Relaxed structures from a DFT study of interstitial O in a stack of amorphous Al2O3 between Pt(111) electrodes

They can include metastable forms and reference structures, such as a clean host or a free molecule. Learned potentials proposed many of the starting structures, and made any amorphous part.

A periodic cell (Al58O88Pt75), relaxed in r2SCAN:
221
Lattice="10.0476 0 0 0.3865 10.0402 0 0.6893 0.0438 27.5804" pbc="T T T"
Pt 5.834 3.025 0.023
Pt 2.051 7.1 0.024
Pt 10.199 9.156 0.043
Pt 7.891 1.109 0.119
Pt 0.521 1.745 0.146
Pt 3.123 2.424 0.123
Pt 1.314 4.412 0.059
Pt 4.714 7.775 0.09
Pt 8.14 5.394 2.214
Pt 7.298 2.672 2.324
Pt 9.848 3.37 2.278
Pt 5.518 4.715 2.256
Pt 0.825 5.956 2.349
Pt 6.258 7.373 2.275
Pt 8.93 8.04 2.27
Pt 6.969 10.043 2.279
Pt 9.349 0.637 2.407
Pt 2.039 1.01 2.412
Pt 4.645 1.995 2.38
Pt 2.977 4.169 2.357
Pt 3.575 6.704 2.363
Pt 1.598 8.557 2.362
Pt 4.335 9.29 2.363
O 1.591 2.878 2.996
Pt 7.731 6.891 4.503
Pt 6.182 1.533 4.644
Pt 8.949 2.219 4.626
Pt 6.97 4.191 4.563
Pt 9.668 4.881 4.589
Pt 2.315 5.584 4.64
Pt 5.032 6.261 4.576
Pt 10.411 7.564 4.603
Pt 5.818 8.93 4.596
Pt 8.512 9.583 4.567
Pt 0.79 0.199 4.717
Pt 3.478 0.88 4.729
Pt 4.259 3.56 4.682
Pt 3.075 8.273 4.676
Pt 1.566 2.843 5.04
Pt 6.533 5.803 6.74
Pt 8.524 3.76 6.822
Pt 9.219 6.515 6.808
Pt 7.34 8.535 6.801
Pt 7.788 1.13 6.862
Pt 5.789 3.099 6.905
Pt 3.825 5.174 6.854
Pt 1.854 7.211 6.933
Pt 4.642 7.864 6.868
Pt 10.06 9.222 6.901
Pt 5.037 0.471 6.957
Pt 1.129 4.574 7.006
Pt 2.679 9.834 7.05
Pt 0.493 1.823 7.205
Pt 3.17 2.427 7.232
Pt 8.049 5.398 9.009
Pt 6.191 7.386 9.044
Pt 5.371 4.74 9.088
Pt 3.461 6.826 9.123
Pt 8.872 8.198 9.066
Pt 6.558 0.103 9.248
Pt 7.266 2.749 9.204
Pt 0.698 6.205 9.217
Pt 4.24 9.504 9.225
Pt 9.173 0.825 9.29
Pt 9.907 3.491 9.293
Pt 2.66 4.19 9.254
Pt 1.544 8.971 9.358
Pt 4.589 2.124 9.499
Pt 1.827 1.622 9.642
O 6.572 7.261 11.075
Al 3.55 5.527 11.273
Al 6.458 8.979 11.344
Al 9.277 4.679 11.402
O 10.25 6.175 11.361
O 1.286 8.918 11.423
O 4.963 2.2 11.594
O 2.044 1.538 11.726
O 7.568 4.657 11.946
O 4.834 9.394 11.93
O 5.135 4.992 11.974
Al 6.412 3.241 12.11
Al 1.309 7.291 12.115
O 2.734 4.265 12.24
O 3.049 7.019 12.168
O 10.048 3.508 12.444
Al 6.551 6.156 12.438
O 7.716 2.043 12.468
Al 1.03 0.262 12.581
Al 3.964 1.018 12.615
O 7.604 9.147 12.672
Al 1.636 3.16 13.12
Al 4.053 8.212 13.14
Al 4.195 4.049 13.277
O 9.892 9.771 13.346
Al 7.135 0.69 13.449
O 5.473 7.157 13.511
Al 8.919 8.148 13.545
O 3.035 9.924 13.502
Al 9.042 2.569 13.613
O 8.033 6.553 13.572
O 5.746 3.377 13.828
O 0.687 7.426 13.783
O 5.461 0.825 13.922
O 3.348 2.351 13.914
O 0.752 1.703 13.989
O 3.897 5.206 14.523
O 1.471 4.097 14.745
O 8.129 1.361 14.837
O 8.777 3.873 14.764
O 3.472 7.794 14.861
Al 2.244 0.92 15.049
Al 7.999 5.438 14.957
Al 5.099 2.179 15.085
Al 1.755 7.954 15.124
Al 9.407 0.077 15.164
Al 4.953 6.644 15.191
O 8.647 8.688 15.234
O 1.44 9.626 15.492
O 6.401 5.485 15.709
Al 2.854 4.602 15.813
O 3.973 0.842 15.984
Al 10.182 4.19 15.969
O 9.279 5.8 16.128
O 5.894 8.089 16.101
O 4.051 3.347 16.434
O 6.343 2.739 16.451
Al 7.52 8.649 16.553
O 1.832 1.675 16.725
Al 7.916 1.981 16.83
O 4.083 5.893 16.773
O 1.446 7.273 16.754
O 9.097 0.534 16.895
Al 5.527 4.435 16.87
Al 5.027 9.478 16.851
O 1.579 4.541 17.098
O 9.469 2.98 17.171
Al 9.879 6.82 17.384
O 6.734 10.002 17.426
Al 3.377 2.029 17.514
Al 10.396 1.466 17.573
Al 3.007 6.985 17.609
O 3.759 8.58 17.739
O 8.594 8.005 17.815
O 4.28 0.686 18.534
O 5.836 4.839 18.608
O 7.612 1.956 18.703
Al 1.548 4.597 18.848
O 10.033 5.837 18.795
Al 6.14 0.948 19.031
O 2.925 2.933 19.006
O 2.605 6.053 19.049
O 10.402 1.193 19.308
Al 3.908 9.203 19.444
Al 8.132 8.421 19.489
Al 9.103 2.523 19.811
Al 5.794 6.258 19.81
Al 6.349 3.74 19.942
O 7.477 6.811 19.856
O 2.199 8.669 19.933
O 4.59 7.52 19.951
O 10.592 3.734 20.085
O 8.071 4.01 20.122
Al 8.89 5.576 20.096
O 5.42 2.283 20.162
O 7.028 9.695 20.192
Al 3.626 2.069 20.44
O 9.417 9.084 20.423
Al 0.92 9.846 20.468
Al 2.805 6.98 20.559
O 3.587 0.262 20.924
O 5.768 5.028 21.125
O 8.661 1.607 21.278
O 2.279 5.519 21.502
O 9.565 6.132 21.539
Al 7.755 0.078 21.644
Al 1.277 4.03 21.694
O 2.663 2.791 21.753
O 1.125 0.074 22.148
O 3.186 7.654 22.197
Al 3.154 9.4 22.253
O 10.025 3.435 22.779
Al 6.166 5.197 22.849
Al 8.933 7.031 22.83
O 8.665 8.846 22.822
Al 8.518 2.383 22.894
O 7.052 1.141 23.082
Al 2.908 6.05 23.114
O 7.153 6.699 23.143
O 7.409 3.928 23.314
Al 3.084 2.884 23.494
O 4.727 2.664 23.611
O 2.16 4.438 23.744
O 4.62 5.59 23.691
O 3.326 9.886 23.934
Al 1.094 0.528 23.964
O 9.376 1.188 24.03
O 9.882 6.65 24.215
Al 5.972 1.79 24.367
O 1.768 2.112 24.445
Al 10.77 3.576 24.392
Al 9.092 9.608 24.384
O 2.605 6.861 24.701
Al 6.918 7.407 24.788
O 10.798 9.132 24.812
O 5.205 7.869 24.986
Al 7.744 4.225 25.064
Al 4.219 6.367 25.329
Al 0.989 7.394 25.254
Al 4.409 9.481 25.28
O 5.403 0.495 25.4
O 9.42 3.894 25.416
O 7.986 8.668 25.382
O 7.118 5.803 25.51
O 6.777 2.859 25.56
Pt 4.598 5.167 27.416
Pt 9.382 3.868 27.522
Pt 10.162 6.546 27.512
Pt 8.182 8.532 27.522
Pt 3.471 9.798 27.507
Pt 5.775 0.451 27.567
Pt 7.351 5.804 27.575

A periodic cell (Al58O88Pt75), relaxed in r2SCAN:
221
Lattice="10.0476 0 0 0.3865 10.0402 0 0.6893 0.0438 27.5804" pbc="T T T"
Pt 0.442 1.768 0.044
Pt 3.065 2.478 0.026
Pt 1.244 4.46 0.022
Pt 6.592 5.77 0.023
Pt 1.981 7.153 0.025
Pt 10.13 9.179 0.005
Pt 7.813 1.104 0.061
Pt 4.64 7.808 0.098
Pt 4.686 2.01 2.247
Pt 5.419 4.641 2.246
Pt 8.155 5.335 2.211
Pt 8.875 8.021 2.232
Pt 6.909 10.02 2.227
Pt 9.276 0.631 2.348
Pt 1.912 1.301 2.3
Pt 7.392 2.678 2.278
Pt 10.088 3.317 2.329
Pt 0.787 5.998 2.323
Pt 6.177 7.326 2.265
Pt 4.22 9.347 2.261
Pt 2.729 3.951 2.39
Pt 3.463 6.628 2.353
Pt 1.547 8.675 2.351
Pt 3.483 0.875 4.382
Pt 6.949 4.165 4.514
Pt 9.652 4.854 4.533
Pt 4.993 6.228 4.541
Pt 7.698 6.848 4.452
Pt 5.776 8.906 4.521
Pt 8.464 9.553 4.511
Pt 6.214 1.529 4.564
Pt 8.964 2.181 4.583
Pt 4.253 3.521 4.628
Pt 2.294 5.551 4.587
Pt 10.379 7.553 4.554
Pt 3.054 8.254 4.648
Pt 0.781 0.187 4.651
Pt 1.589 2.848 4.725
O 3.458 0.914 6.415
Pt 6.509 5.758 6.706
Pt 7.864 1.102 6.839
Pt 8.485 3.739 6.776
Pt 3.804 5.22 6.829
Pt 9.188 6.427 6.767
Pt 4.65 7.865 6.834
Pt 7.377 8.432 6.759
Pt 9.983 9.097 6.832
Pt 5.327 0.431 6.907
Pt 5.755 3.09 6.88
Pt 1.102 4.495 6.877
Pt 1.793 7.082 6.891
Pt 0.5 1.787 7.04
Pt 2.464 9.628 7.095
Pt 3.111 2.628 7.358
Pt 8.026 5.398 8.986
Pt 6.179 7.39 9.028
Pt 5.318 4.752 9.072
Pt 3.44 6.856 9.121
Pt 8.865 8.21 9.076
Pt 4.282 9.514 9.08
Pt 9.202 0.834 9.216
Pt 7.23 2.754 9.17
Pt 9.892 3.503 9.204
Pt 0.692 6.271 9.198
Pt 6.597 0.116 9.307
Pt 2.558 4.259 9.284
Pt 1.551 8.992 9.441
Pt 1.802 1.658 9.633
Pt 4.554 2.143 9.567
O 6.578 7.237 11.065
Al 3.61 5.555 11.278
O 10.262 6.172 11.342
Al 9.295 4.672 11.359
Al 6.5 8.952 11.354
O 1.263 8.914 11.477
O 5.006 2.167 11.63
O 1.826 1.621 11.694
O 7.591 4.644 11.919
O 5.165 4.979 11.978
O 4.917 9.379 12.009
Al 6.462 3.22 12.127
Al 1.323 7.274 12.12
O 2.765 4.269 12.207
O 3.068 7.026 12.174
Al 6.582 6.138 12.434
O 7.77 2.031 12.491
O 10.049 3.555 12.458
Al 1.018 0.282 12.596
Al 4.146 0.966 12.741
O 7.642 9.106 12.68
Al 1.647 3.142 13.043
Al 4.088 8.197 13.14
Al 4.219 4.027 13.267
O 9.869 9.802 13.377
Al 7.259 0.648 13.469
O 5.501 7.13 13.512
O 3.068 9.964 13.472
Al 9.085 2.589 13.63
O 8.059 6.535 13.576
Al 8.946 8.128 13.561
O 5.787 3.381 13.835
O 0.703 7.431 13.788
O 3.403 2.34 13.89
O 5.579 0.824 13.98
O 0.775 1.718 14.001
O 3.925 5.197 14.511
O 1.506 4.082 14.727
O 8.799 3.875 14.786
O 8.177 1.381 14.884
O 3.5 7.801 14.852
Al 2.271 0.947 15.032
Al 8.024 5.438 14.971
Al 5.18 2.196 15.117
Al 1.784 7.958 15.123
Al 9.437 0.076 15.198
Al 4.978 6.633 15.187
O 8.666 8.69 15.247
O 1.479 9.633 15.472
O 6.429 5.488 15.725
Al 2.881 4.593 15.794
O 4.008 0.853 15.974
Al 10.22 4.193 15.96
O 9.314 5.807 16.127
O 5.91 8.086 16.096
O 4.088 3.351 16.433
O 6.384 2.754 16.478
Al 7.531 8.641 16.557
O 1.865 1.679 16.721
Al 7.964 1.985 16.829
O 4.106 5.895 16.765
O 1.471 7.286 16.755
Al 5.044 9.479 16.841
O 9.145 0.524 16.924
Al 5.549 4.45 16.887
O 1.612 4.551 17.088
O 9.511 2.985 17.178
Al 9.905 6.826 17.386
O 6.749 9.998 17.426
Al 3.407 2.034 17.509
Al 10.437 1.474 17.585
Al 3.031 6.984 17.607
O 3.781 8.584 17.737
O 8.608 8.001 17.817
O 4.296 0.697 18.533
O 5.848 4.854 18.623
O 7.651 1.944 18.7
Al 1.58 4.591 18.843
O 10.059 5.845 18.797
Al 6.166 0.955 19.023
O 2.94 2.946 18.998
O 2.633 6.054 19.049
O 10.44 1.204 19.319
Al 3.926 9.21 19.442
Al 8.149 8.424 19.488
Al 9.12 2.526 19.807
Al 5.813 6.272 19.822
O 7.496 6.816 19.863
O 2.218 8.672 19.935
Al 6.357 3.757 19.958
O 4.609 7.532 19.955
O 10.605 3.747 20.085
O 8.083 4.013 20.117
Al 8.914 5.575 20.095
O 5.438 2.292 20.154
O 7.043 9.699 20.187
Al 3.64 2.075 20.433
O 9.434 9.092 20.417
Al 0.938 9.851 20.465
Al 2.823 6.984 20.559
O 3.598 0.27 20.922
O 5.775 5.039 21.138
O 8.683 1.612 21.275
O 2.289 5.528 21.504
O 9.569 6.131 21.547
Al 7.773 0.083 21.634
O 2.669 2.796 21.745
Al 1.284 4.041 21.698
O 1.134 0.074 22.146
O 3.207 7.655 22.198
Al 3.163 9.402 22.248
O 10.035 3.44 22.786
Al 8.927 7.032 22.833
O 8.669 8.848 22.814
Al 8.529 2.387 22.889
Al 6.167 5.197 22.865
O 7.058 1.15 23.06
Al 2.919 6.054 23.117
O 7.145 6.706 23.153
O 7.429 3.941 23.31
Al 3.088 2.884 23.486
O 4.735 2.678 23.591
O 2.167 4.438 23.739
O 4.623 5.59 23.711
O 3.325 9.88 23.931
Al 1.095 0.524 23.959
O 9.377 1.187 24.027
O 9.871 6.643 24.22
Al 5.977 1.793 24.34
O 1.774 2.109 24.439
Al 10.779 3.579 24.401
Al 9.088 9.606 24.381
O 2.599 6.855 24.703
Al 6.906 7.392 24.802
O 10.794 9.126 24.799
O 5.193 7.851 25.037
Al 7.765 4.226 25.064
Al 0.982 7.391 25.253
Al 4.391 9.476 25.287
O 5.396 0.486 25.353
O 9.437 3.894 25.44
Al 4.199 6.347 25.356
O 7.97 8.665 25.368
O 6.799 2.849 25.529
O 7.107 5.788 25.523
Pt 5.709 0.487 27.493
Pt 4.52 5.179 27.477
Pt 10.099 6.561 27.499
Pt 8.109 8.54 27.509
Pt 3.397 9.866 27.483
Pt 6.474 3.094 27.562
Pt 9.338 3.863 27.569

A periodic cell (Al58O88Pt75), relaxed in r2SCAN:
221
Lattice="10.0476 0 0 0.3865 10.0402 0 0.6893 0.0438 27.5804" pbc="T T T"
Pt 3.1 2.465 0.032
Pt 6.617 5.779 0.025
Pt 2.013 7.159 0.004
Pt 10.172 9.186 0.011
Pt 7.871 1.112 0.083
Pt 0.496 1.774 0.092
Pt 4.674 7.829 0.128
Pt 5.455 4.681 2.213
Pt 8.196 5.345 2.224
Pt 8.957 8.041 2.249
Pt 6.582 0.013 2.265
Pt 4.671 1.99 2.321
Pt 7.345 2.693 2.256
Pt 10.123 3.311 2.344
Pt 2.792 3.994 2.294
Pt 0.832 5.961 2.313
Pt 3.544 6.645 2.321
Pt 6.273 7.383 2.26
Pt 1.624 8.614 2.321
Pt 9.355 0.649 2.375
Pt 2.003 1.302 2.411
Pt 4.279 9.366 2.381
Pt 8.725 2.271 4.517
Pt 6.965 4.262 4.511
Pt 5.101 6.272 4.515
Pt 7.782 6.902 4.479
Pt 8.536 9.578 4.543
Pt 6.14 1.527 4.62
Pt 1.782 3.046 4.649
Pt 4.364 3.613 4.558
Pt 9.704 4.847 4.561
Pt 2.4 5.618 4.566
Pt 10.442 7.484 4.574
Pt 3.169 8.189 4.641
Pt 5.853 8.925 4.583
Pt 1.248 10.011 4.585
Pt 3.482 0.884 4.681
O 0.432 1.762 5.33
Pt 6.558 5.824 6.722
Pt 5.827 3.115 6.843
Pt 8.54 3.721 6.801
Pt 3.854 5.167 6.809
Pt 9.244 6.448 6.793
Pt 7.372 8.538 6.788
Pt 5.013 0.448 6.944
Pt 7.799 1.114 6.852
Pt 1.178 4.467 6.894
Pt 1.863 7.14 6.9
Pt 4.673 7.834 6.862
Pt 10.1 9.176 6.871
Pt 2.71 9.749 7.018
Pt 3.227 2.46 7.054
Pt 0.687 1.748 7.42
Pt 8.009 5.391 8.979
Pt 6.162 7.378 9.04
Pt 8.872 8.195 9.038
Pt 5.328 4.712 9.057
Pt 3.431 6.796 9.105
Pt 6.516 0.097 9.239
Pt 7.208 2.738 9.166
Pt 2.613 4.136 9.206
Pt 0.687 6.199 9.177
Pt 4.214 9.494 9.222
Pt 9.09 0.817 9.305
Pt 9.851 3.523 9.282
Pt 1.543 9 9.366
Pt 4.479 2.11 9.474
Pt 1.668 1.647 9.77
O 6.576 7.258 11.065
Al 3.532 5.505 11.257
O 10.257 6.158 11.343
Al 6.439 8.973 11.348
Al 9.286 4.665 11.42
O 1.296 8.922 11.428
O 4.939 2.192 11.565
O 2.093 1.55 11.844
O 7.566 4.647 11.924
O 4.812 9.385 11.925
O 5.127 4.986 11.952
Al 6.404 3.226 12.088
Al 1.305 7.283 12.104
O 2.731 4.25 12.241
O 3.043 7.003 12.159
O 10.053 3.478 12.45
Al 6.545 6.146 12.425
O 7.711 2.032 12.459
Al 1.04 0.25 12.616
Al 3.936 1.019 12.613
O 7.597 9.14 12.666
Al 1.648 3.121 13.124
Al 4.044 8.197 13.143
Al 4.196 4.047 13.27
O 9.888 9.762 13.344
Al 7.126 0.683 13.445
O 5.469 7.144 13.504
Al 8.912 8.14 13.543
O 3.037 9.893 13.536
Al 9.034 2.554 13.616
O 8.03 6.54 13.563
O 5.749 3.369 13.806
O 0.682 7.416 13.774
O 5.453 0.817 13.912
O 0.74 1.681 14.034
O 3.367 2.35 13.951
O 3.903 5.191 14.528
O 1.471 4.084 14.743
O 8.118 1.353 14.832
O 8.773 3.864 14.761
O 3.467 7.766 14.865
Al 7.996 5.429 14.954
Al 2.244 0.891 15.078
Al 5.082 2.173 15.071
Al 1.749 7.933 15.124
Al 9.407 0.075 15.161
Al 4.953 6.629 15.189
O 8.642 8.682 15.231
O 1.43 9.601 15.508
O 6.401 5.474 15.71
Al 2.853 4.585 15.811
O 3.974 0.826 15.995
Al 10.182 4.18 15.963
O 9.279 5.793 16.123
O 5.897 8.077 16.094
O 6.336 2.731 16.444
O 4.046 3.337 16.447
Al 7.521 8.64 16.553
O 1.832 1.653 16.743
Al 7.912 1.982 16.823
O 4.088 5.881 16.778
O 1.447 7.253 16.756
Al 5.027 9.458 16.85
O 9.085 0.53 16.891
Al 5.521 4.427 16.872
O 1.577 4.529 17.098
O 9.467 2.973 17.168
Al 9.879 6.806 17.384
O 6.724 9.978 17.443
Al 3.377 2.02 17.524
Al 10.386 1.454 17.575
Al 3.008 6.971 17.61
O 3.763 8.568 17.747
O 8.599 7.998 17.815
O 4.272 0.686 18.553
O 5.834 4.832 18.614
O 7.609 1.951 18.701
Al 1.555 4.579 18.848
O 10.03 5.824 18.796
Al 6.138 0.943 19.034
O 2.922 2.932 19.014
O 2.604 6.043 19.054
O 10.397 1.185 19.309
Al 8.13 8.42 19.487
Al 3.907 9.195 19.451
Al 9.1 2.518 19.808
Al 5.791 6.253 19.812
Al 6.347 3.737 19.949
O 7.471 6.811 19.852
O 2.198 8.663 19.939
O 4.586 7.512 19.961
O 10.593 3.723 20.088
O 8.07 4.006 20.124
Al 8.884 5.576 20.094
O 5.423 2.279 20.172
O 7.029 9.694 20.199
Al 3.628 2.058 20.442
O 9.415 9.083 20.424
Al 0.92 9.841 20.47
Al 2.801 6.971 20.564
O 3.588 0.252 20.936
O 5.771 5.027 21.133
O 8.668 1.609 21.282
O 2.275 5.511 21.514
O 9.553 6.139 21.537
Al 7.761 0.078 21.642
Al 1.28 4.017 21.693
O 2.667 2.783 21.761
O 1.126 0.069 22.153
O 3.182 7.645 22.204
Al 3.154 9.392 22.263
O 10.036 3.439 22.795
Al 8.929 7.034 22.832
O 8.667 8.849 22.825
Al 8.527 2.387 22.897
Al 6.172 5.198 22.858
O 7.06 1.143 23.084
Al 2.91 6.045 23.123
O 7.15 6.706 23.155
O 7.429 3.939 23.32
Al 3.092 2.882 23.501
O 4.737 2.673 23.615
O 4.627 5.596 23.702
O 2.179 4.436 23.766
O 3.324 9.874 23.947
Al 1.094 0.527 23.966
O 9.38 1.193 24.035
O 9.884 6.643 24.212
Al 5.98 1.791 24.363
Al 10.784 3.579 24.41
Al 9.088 9.615 24.385
O 1.775 2.107 24.451
O 2.606 6.862 24.709
Al 6.918 7.404 24.802
O 10.793 9.132 24.809
O 5.205 7.868 25.027
Al 7.772 4.232 25.071
Al 4.217 6.364 25.338
Al 0.986 7.395 25.251
Al 4.401 9.486 25.305
O 5.401 0.498 25.393
O 7.983 8.673 25.383
O 6.805 2.855 25.548
O 9.443 3.892 25.451
O 7.136 5.803 25.527
Pt 4.563 5.194 27.445
Pt 10.132 6.566 27.508
Pt 8.146 8.545 27.521
Pt 3.452 9.881 27.533
Pt 5.769 0.493 27.552
Pt 6.497 3.111 27.573
Pt 9.383 3.874 27.577
Pt 1.969 4.509 27.559
